Relaxed structures from a DFT study of these cases:
- the reaction Hf* + TMEDA(g) → Hf(TMEDA)* (TMEDA = tetramethylethylenediamine) at a top Hf atom (originally bonded to 6 F) on HfF4(100)
- the reaction Hf(TMEDA)* + 4 F* → Hf vacancy + HfF4(TMEDA)(g) (TMEDA = tetramethylethylenediamine) at a top Hf atom (originally bonded to 6 F) on HfF4(100)
- the reaction Hf* + 4 F* → Hf vacancy + HfF4(g) at a top Hf atom (originally bonded to 6 F) on HfF4(100)
- the reaction Hf* + 4 F* + TMEDA(g) → Hf vacancy + HfF4(TMEDA)(g) (TMEDA = tetramethylethylenediamine) at a top Hf atom (originally bonded to 6 F) on HfF4(100)
- the etch reaction HfF4(s) + TMEDA(g) → HfF4(TMEDA)(g) (TMEDA = tetramethylethylenediamine) of bulk HfF4 (C2/c)
- a top Hf atom (originally bonded to 6 F) carrying 1 TMEDA (TMEDA = tetramethylethylenediamine) on HfF4(100)

They can include metastable forms and reference structures, such as a clean host or a free molecule. Learned potentials proposed many of the starting structures, and made any amorphous part.

A slab (C6F128H16Hf32N2), relaxed in r2SCAN+rVV10 with the first 54 atoms held:
184
Lattice="12.5099 0 0 -3.1301 12.1119 0 0 0 32.5" pbc="T T F"
F 6.862 3.337 6
F -0.847 4.198 6.009
F -0.958 9.393 6
F 3.844 10.254 6.009
F 12.185 1.041 6.611
F 3.534 3.062 6.595
F 4.365 7.097 6.611
F 8.224 9.118 6.595
F 9.27 5.714 6.898
F 1.45 11.769 6.898
F 7.005 0.626 7.086
F -0.815 6.682 7.086
F 9.272 3.13 7.294
F 1.452 9.186 7.294
Hf 7.364 2.529 7.61
Hf 10.753 4.718 7.566
Hf -0.456 8.585 7.61
Hf 2.933 10.774 7.566
F 1.586 2.205 8.095
F 6.276 8.261 8.095
F 4.196 5.037 8.199
F 8.885 11.093 8.199
F 5.468 2.561 8.308
F 10.158 8.617 8.308
F 11.482 2.902 8.389
F 3.661 8.958 8.389
Hf -0.117 1.059 8.47
Hf 3.429 3.119 8.461
Hf 4.573 7.115 8.47
Hf 8.118 9.175 8.461
F 7.421 4.031 8.985
F -0.319 5.206 9.028
F -0.399 10.087 8.985
F 4.371 11.262 9.028
F 1.973 4.347 9.243
F 6.662 10.404 9.243
F 10.512 0.708 9.254
F 3.602 1.217 9.28
F 8.157 1.512 9.276
F 6.129 6.044 9.302
F 2.691 6.764 9.254
F 8.292 7.274 9.28
F 0.337 7.568 9.277
F -1.691 12.1 9.302
F 9.638 5.04 9.384
F 1.818 11.096 9.384
F 0.243 1.979 10.409
F 4.248 3.604 10.396
Hf 7.881 5.522 10.368
Hf 1.084 5.927 10.354
F 4.932 8.034 10.41
F 8.938 9.661 10.396
Hf 0.06 11.578 10.368
Hf 5.774 11.983 10.354
F 7.154 0.322 11.409
F 0.614 4.202 11.45
F 6.291 4.601 11.422
F 2.784 5.401 11.406
F -0.668 6.355 11.412
F -1.535 10.651 11.411
F 7.469 11.458 11.417
F 4.666 0.401 11.496
F 2.287 0.917 11.521
F 9.427 1.51 11.527
F 8.665 3.911 11.463
F 9.348 6.439 11.518
F 6.98 6.981 11.523
F 1.624 7.568 11.509
F 0.841 9.973 11.458
F 5.299 10.261 11.453
Hf 0.915 2.274 12.337
Hf 4.384 4.428 12.311
F 4.696 6.446 12.342
Hf 5.605 8.324 12.336
Hf 9.078 10.482 12.307
F 0.004 0.389 12.35
F 2.787 3.078 12.357
F 7.471 9.142 12.369
F 5.171 2.576 12.747
F 11.419 2.574 12.711
F 3.607 8.63 12.702
F 9.849 8.625 12.74
Hf 5.958 0.71 13.107
F 7.551 2.071 13.133
Hf 9.426 2.879 13.131
F 10.341 4.753 13.087
Hf 10.653 6.768 13.121
F -0.271 8.127 13.064
Hf 1.612 8.92 13.114
F 2.511 10.812 13.061
F 0.896 3.618 13.925
F 3.167 4.921 13.941
F -0.209 5.795 13.941
F 5.59 9.669 13.933
F -2.114 10.81 13.919
F 4.486 11.832 13.903
F 4.008 0.51 13.967
F 9.757 0.986 14.018
F 1.615 1.217 14.032
F 8.083 4.215 14.007
F 5.676 4.774 13.95
F 8.725 6.585 14.034
F 1.908 7.049 14.021
F 0.263 10.22 14.019
F 7.879 10.969 13.974
F 6.28 7.264 14.056
F -1.701 7.525 15.042
F 2.372 9.27 15.018
Hf 6.123 11.338 15.048
F 6.05 1.392 15.055
F 10.161 3.197 15.062
Hf 1.449 5.27 15.083
Hf 7.135 5.686 15.121
Hf -0.653 11.73 15.076
F 2.358 3.639 15.991
F 7.025 9.732 16.022
F 8.313 0.8 16.109
F 6.766 3.854 16.149
F -0.184 4.421 16.125
F -2.444 12.093 16.126
F 8.889 5.199 16.24
F 0.521 6.821 16.182
F -1.074 9.987 16.211
F 4.553 10.516 16.152
F 1.117 11.259 16.174
F 5.43 5.931 16.327
F 2.844 1.146 16.409
F 2.829 6.039 16.388
F 7.531 7.233 16.41
F 10.57 0 16.475
Hf 6.872 1.982 16.978
Hf 10.464 4.109 16.983
Hf -0.914 8.063 16.978
F 3.725 8.331 16.973
Hf 2.676 10.127 16.957
F 4.869 2.436 17.126
F 9.575 8.459 17.068
F 11.514 2.273 17.151
F 8.8 2.882 17.289
F 10.898 6.124 17.347
F 0.978 8.972 17.261
F 6.211 0.048 17.367
Hf 12.04 0.44 17.821
Hf 2.848 2.672 17.827
Hf 7.635 8.81 17.817
Hf 4.15 6.538 17.951
F 3.851 4.513 18.138
F 8.923 10.56 18.114
F 5.841 7.694 18.163
F 1.297 3.665 18.317
F 1.326 1.12 18.381
F 6.483 10.139 18.584
F -0.975 8.263 18.846
F 2.848 10.021 18.828
F 6.86 2.188 18.853
F 10.548 4.044 18.862
F 2.634 7.105 18.919
H 6.905 5.854 19.263
F 8.238 7.915 19.383
F 11.2 0.715 19.477
F 3.567 2.112 19.491
H 6.013 4.314 19.495
C 6.233 5.295 19.913
N 4.964 6.045 20.118
H -0.322 5.45 20.289
H 0.677 6.909 20.377
H 6.165 7.765 20.447
H 3.959 4.235 20.513
H 4.435 8.015 20.74
N 1.666 5.12 20.823
C 0.472 5.948 20.846
C 5.263 7.314 20.842
H 0.587 3.336 20.851
H 6.742 5.151 20.871
C 4.125 5.18 21.024
H 2.739 6.832 21.245
H 2.267 3.179 21.372
C 1.387 3.822 21.411
C 2.786 5.77 21.475
H 4.762 4.975 21.891
H 0.104 6.13 21.872
H 5.418 7.095 21.902
H 1.069 3.906 22.467
H 2.717 5.687 22.577

A slab (C6F128H16Hf32N2), relaxed in r2SCAN+rVV10 with the first 54 atoms held:
184
Lattice="12.5099 0 0 -3.1301 12.1119 0 0 0 32.5" pbc="T T F"
F 6.862 3.337 6
F -0.847 4.198 6.009
F -0.958 9.393 6
F 3.844 10.254 6.009
F 12.185 1.041 6.611
F 3.534 3.062 6.595
F 4.365 7.097 6.611
F 8.224 9.118 6.595
F 9.27 5.714 6.898
F 1.45 11.769 6.898
F 7.005 0.626 7.086
F -0.815 6.682 7.086
F 9.272 3.13 7.294
F 1.452 9.186 7.294
Hf 7.364 2.529 7.61
Hf 10.753 4.718 7.566
Hf -0.456 8.585 7.61
Hf 2.933 10.774 7.566
F 1.586 2.205 8.095
F 6.276 8.261 8.095
F 4.196 5.037 8.199
F 8.885 11.093 8.199
F 5.468 2.561 8.308
F 10.158 8.617 8.308
F 11.482 2.902 8.389
F 3.661 8.958 8.389
Hf -0.117 1.059 8.47
Hf 3.429 3.119 8.461
Hf 4.573 7.115 8.47
Hf 8.118 9.175 8.461
F 7.421 4.031 8.985
F -0.319 5.206 9.028
F -0.399 10.087 8.985
F 4.371 11.262 9.028
F 1.973 4.347 9.243
F 6.662 10.404 9.243
F 10.512 0.708 9.254
F 3.602 1.217 9.28
F 8.157 1.512 9.276
F 6.129 6.044 9.302
F 2.691 6.764 9.254
F 8.292 7.274 9.28
F 0.337 7.568 9.277
F -1.691 12.1 9.302
F 9.638 5.04 9.384
F 1.818 11.096 9.384
F 0.243 1.979 10.409
F 4.248 3.604 10.396
Hf 7.881 5.522 10.368
Hf 1.084 5.927 10.354
F 4.932 8.034 10.41
F 8.938 9.661 10.396
Hf 0.06 11.578 10.368
Hf 5.774 11.983 10.354
F 7.152 0.326 11.407
F 6.291 4.6 11.422
F 2.782 5.4 11.405
F -0.666 6.352 11.415
F -1.534 10.649 11.409
F 7.469 11.457 11.416
F 4.669 0.4 11.494
F 2.286 0.913 11.523
F 9.424 1.508 11.531
F 8.665 3.906 11.454
F 0.613 4.201 11.451
F 9.346 6.439 11.519
F 6.979 6.981 11.521
F 1.627 7.571 11.508
F 0.844 9.979 11.469
F 5.298 10.262 11.454
F 0.004 0.387 12.348
Hf 0.914 2.273 12.337
Hf 4.383 4.427 12.309
F 4.692 6.447 12.339
Hf 5.605 8.324 12.335
Hf 9.079 10.481 12.305
F 2.785 3.074 12.352
F 7.471 9.142 12.368
F 11.419 2.571 12.712
F 3.608 8.633 12.705
F 9.85 8.626 12.737
F 5.169 2.575 12.753
Hf 5.958 0.709 13.107
F 7.549 2.075 13.146
Hf 9.425 2.884 13.128
F 10.349 4.753 13.073
Hf 10.654 6.77 13.124
F -0.269 8.126 13.055
Hf 1.614 8.916 13.122
F 2.509 10.812 13.079
F 0.894 3.617 13.928
F 5.668 4.777 13.947
F 3.159 4.908 13.935
F 5.595 9.665 13.937
F -2.109 10.807 13.918
F 4.5 11.832 13.885
F 3.996 0.505 13.957
F 9.762 0.994 14.023
F 1.607 1.217 14.037
F 8.085 4.237 13.981
F -0.218 5.795 13.962
F 8.74 6.59 14.041
F 1.903 7.045 14.017
F 6.279 7.261 14.048
F 0.268 10.203 14.044
F 7.881 10.972 13.972
F -1.686 7.547 15.042
F 2.388 9.258 15.033
Hf 6.125 11.341 15.044
F 6.048 1.359 15.059
F 10.152 3.213 15.06
Hf 1.45 5.266 15.087
Hf 7.13 5.686 15.117
Hf -0.656 11.729 15.077
F 2.346 3.637 16.012
F 7.022 9.75 16.033
F 8.309 0.8 16.109
F 6.777 3.833 16.104
F -0.174 4.416 16.147
F 4.541 10.526 16.142
F -2.446 12.085 16.131
F 0.545 6.815 16.2
F -1.068 9.998 16.23
F 1.129 11.277 16.17
F 8.867 5.196 16.254
F 5.444 5.916 16.34
F 2.885 6.027 16.332
F 2.841 1.144 16.409
F 7.55 7.262 16.362
F 10.567 0.018 16.468
Hf 6.875 1.992 16.978
Hf 10.459 4.116 16.985
Hf -0.898 8.064 16.984
F 3.743 8.353 17.036
Hf 2.673 10.15 16.96
F 4.865 2.459 17.066
F 9.592 8.463 17.096
F 11.508 2.282 17.151
F 8.801 2.877 17.299
F 10.892 6.129 17.321
F 0.986 8.988 17.251
F 6.214 0.062 17.397
Hf 12.032 0.447 17.816
Hf 2.896 2.665 17.828
Hf 7.635 8.784 17.816
Hf 4.121 6.55 17.959
F 8.882 10.566 18.115
F 3.944 4.519 18.193
F 5.895 7.584 18.158
F 1.3 1.188 18.356
F 1.415 3.74 18.4
F 6.431 10.073 18.576
F 6.81 2.269 18.84
F 2.442 6.933 18.755
F 2.829 10.027 18.835
F 10.563 4.056 18.859
F -0.939 8.232 18.852
F 3.622 1.949 19.421
F 8.233 7.928 19.402
F 11.188 0.713 19.471
H 6.67 5.969 19.899
H 2.246 4.789 20.088
H 5.607 4.566 20.189
N 4.647 6.462 20.27
H 5.966 8.139 20.331
H 4.233 8.55 20.329
C 5.831 5.591 20.481
C 4.989 7.854 20.697
H 3.633 3.924 20.77
H 0.342 4.005 20.938
C 2.887 4.712 20.961
H 2.777 6.832 21.15
C 3.54 6.057 21.205
H 1.291 2.541 21.293
H 6.119 5.603 21.537
C 0.944 3.509 21.699
H 4.999 7.896 21.789
N 2.047 4.37 22.103
H 3.97 6.083 22.211
H 0.311 3.304 22.564
H 3.238 2.767 22.847
C 2.816 3.739 23.161
H 3.641 4.381 23.475
H 2.177 3.572 24.029

A slab (C6F128H16Hf32N2), relaxed in r2SCAN+rVV10 with the first 54 atoms held:
184
Lattice="12.5099 0 0 -3.1301 12.1119 0 0 0 32.5" pbc="T T F"
F 6.862 3.337 6
F -0.847 4.198 6.009
F -0.958 9.393 6
F 3.844 10.254 6.009
F 12.185 1.041 6.611
F 3.534 3.062 6.595
F 4.365 7.097 6.611
F 8.224 9.118 6.595
F 9.27 5.714 6.898
F 1.45 11.769 6.898
F 7.005 0.626 7.086
F -0.815 6.682 7.086
F 9.272 3.13 7.294
F 1.452 9.186 7.294
Hf 7.364 2.529 7.61
Hf 10.753 4.718 7.566
Hf -0.456 8.585 7.61
Hf 2.933 10.774 7.566
F 1.586 2.205 8.095
F 6.276 8.261 8.095
F 4.196 5.037 8.199
F 8.885 11.093 8.199
F 5.468 2.561 8.308
F 10.158 8.617 8.308
F 11.482 2.902 8.389
F 3.661 8.958 8.389
Hf -0.117 1.059 8.47
Hf 3.429 3.119 8.461
Hf 4.573 7.115 8.47
Hf 8.118 9.175 8.461
F 7.421 4.031 8.985
F -0.319 5.206 9.028
F -0.399 10.087 8.985
F 4.371 11.262 9.028
F 1.973 4.347 9.243
F 6.662 10.404 9.243
F 10.512 0.708 9.254
F 3.602 1.217 9.28
F 8.157 1.512 9.276
F 6.129 6.044 9.302
F 2.691 6.764 9.254
F 8.292 7.274 9.28
F 0.337 7.568 9.277
F -1.691 12.1 9.302
F 9.638 5.04 9.384
F 1.818 11.096 9.384
F 0.243 1.979 10.409
F 4.248 3.604 10.396
Hf 7.881 5.522 10.368
Hf 1.084 5.927 10.354
F 4.932 8.034 10.41
F 8.938 9.661 10.396
Hf 0.06 11.578 10.368
Hf 5.774 11.983 10.354
F 7.166 0.305 11.438
F 6.278 4.603 11.431
F 2.783 5.409 11.422
F -0.665 6.349 11.423
F 5.298 10.256 11.438
F -1.533 10.654 11.392
F 7.471 11.466 11.417
F 4.675 0.386 11.511
F 2.292 0.931 11.502
F 9.429 1.52 11.511
F 8.645 3.906 11.453
F 0.616 4.206 11.453
F 9.344 6.453 11.51
F 6.976 6.974 11.519
F 1.619 7.576 11.503
F 0.835 9.977 11.478
Hf 0.916 2.275 12.336
Hf 4.383 4.426 12.324
Hf 5.611 8.327 12.331
F 7.477 9.141 12.338
Hf 9.085 10.489 12.301
F 0.009 0.396 12.353
F 2.784 3.092 12.359
F 4.697 6.445 12.37
F 11.421 2.578 12.714
F 3.605 8.619 12.703
F 9.847 8.629 12.73
F 5.168 2.569 12.768
F 10.318 4.755 13.048
Hf 5.967 0.695 13.131
F 7.551 2.054 13.142
Hf 9.42 2.869 13.12
Hf 10.633 6.774 13.117
F -0.274 8.113 13.067
Hf 1.608 8.915 13.115
F 2.519 10.792 13.083
F 0.89 3.634 13.939
F 5.612 9.684 13.896
F -2.059 10.822 13.879
F 4.036 0.487 13.986
F 9.747 0.959 13.996
F 1.68 1.243 13.989
F 8.051 4.212 13.991
F 5.658 4.776 13.976
F 3.159 4.896 13.996
F -0.281 5.782 13.994
F 8.729 6.573 14.049
F 1.88 7.018 13.999
F 6.332 7.275 14.039
F 7.912 10.947 13.968
F 4.454 11.828 14.009
F 0.293 10.179 14.092
F 10.136 3.214 15.025
F -1.751 7.599 15.03
F 2.431 9.186 15.031
F 6.052 1.432 15.086
Hf 1.407 5.29 15.08
Hf 7.133 5.687 15.124
Hf 6.181 11.301 15.089
Hf -0.656 11.746 15.105
F 0.672 0.103 15.982
F 7.058 9.645 15.978
F 8.401 0.758 16.143
F 2.24 3.71 16.11
F 4.586 10.328 16.141
F 6.689 3.812 16.176
F -0.168 4.398 16.199
F 8.834 5.147 16.225
F 5.392 6.149 16.221
F 0.467 6.807 16.169
F -1.143 10.033 16.233
F 1.146 11.264 16.174
F 2.867 1.213 16.395
F 7.531 12.042 16.433
F 2.79 6.072 16.451
F 7.567 7.201 16.485
Hf 2.659 10.084 16.925
Hf 6.95 1.9 16.971
Hf 10.447 4.078 16.972
Hf -0.978 8.079 16.965
F 11.296 2.231 17.107
F 0.921 8.943 17.128
F 10.825 6.129 17.239
F 8.753 2.904 17.283
F 9.556 8.498 17.259
F 3.247 12.035 17.261
F 4.92 1.971 17.43
F 4.511 4.27 17.388
F 3.52 8.2 17.444
Hf 12.235 0.477 17.847
Hf 3.039 2.77 17.775
F 1.072 2.244 17.942
Hf 7.514 8.816 17.86
Hf 4.21 6.228 17.976
F 8.552 10.588 18.156
F 5.831 7.419 18.305
H 7.064 4.619 18.384
F 6.078 9.964 18.417
F -1.744 11.887 18.492
F 2.715 4.759 18.702
F -0.801 8.032 18.845
F 2.329 10.254 18.786
F 7.072 1.899 18.864
F 10.503 4.126 18.856
H 1.743 8.034 19.313
H 5.314 3.104 19.365
C 6.999 5.074 19.371
H 7.445 6.062 19.354
F 11.368 0.891 19.474
F 3.119 2.02 19.505
H 3.942 9.238 19.495
F 8.059 8.126 19.557
N 5.572 5.158 19.778
H 1.621 6.36 19.92
H 7.555 4.442 20.069
N 3.555 7.222 20.052
C 2.071 7.337 20.078
C 5.161 3.797 20.178
C 4.13 8.571 20.316
H 4.127 3.779 20.496
H 5.202 8.51 20.464
H 6.067 6.887 20.857
H 5.796 3.451 20.998
C 5.448 6.002 20.99
H 1.749 7.729 21.047
H 3.367 5.469 21.194
C 3.995 6.359 21.178
H 3.657 8.977 21.215
H 5.834 5.46 21.859
H 3.838 6.893 22.121
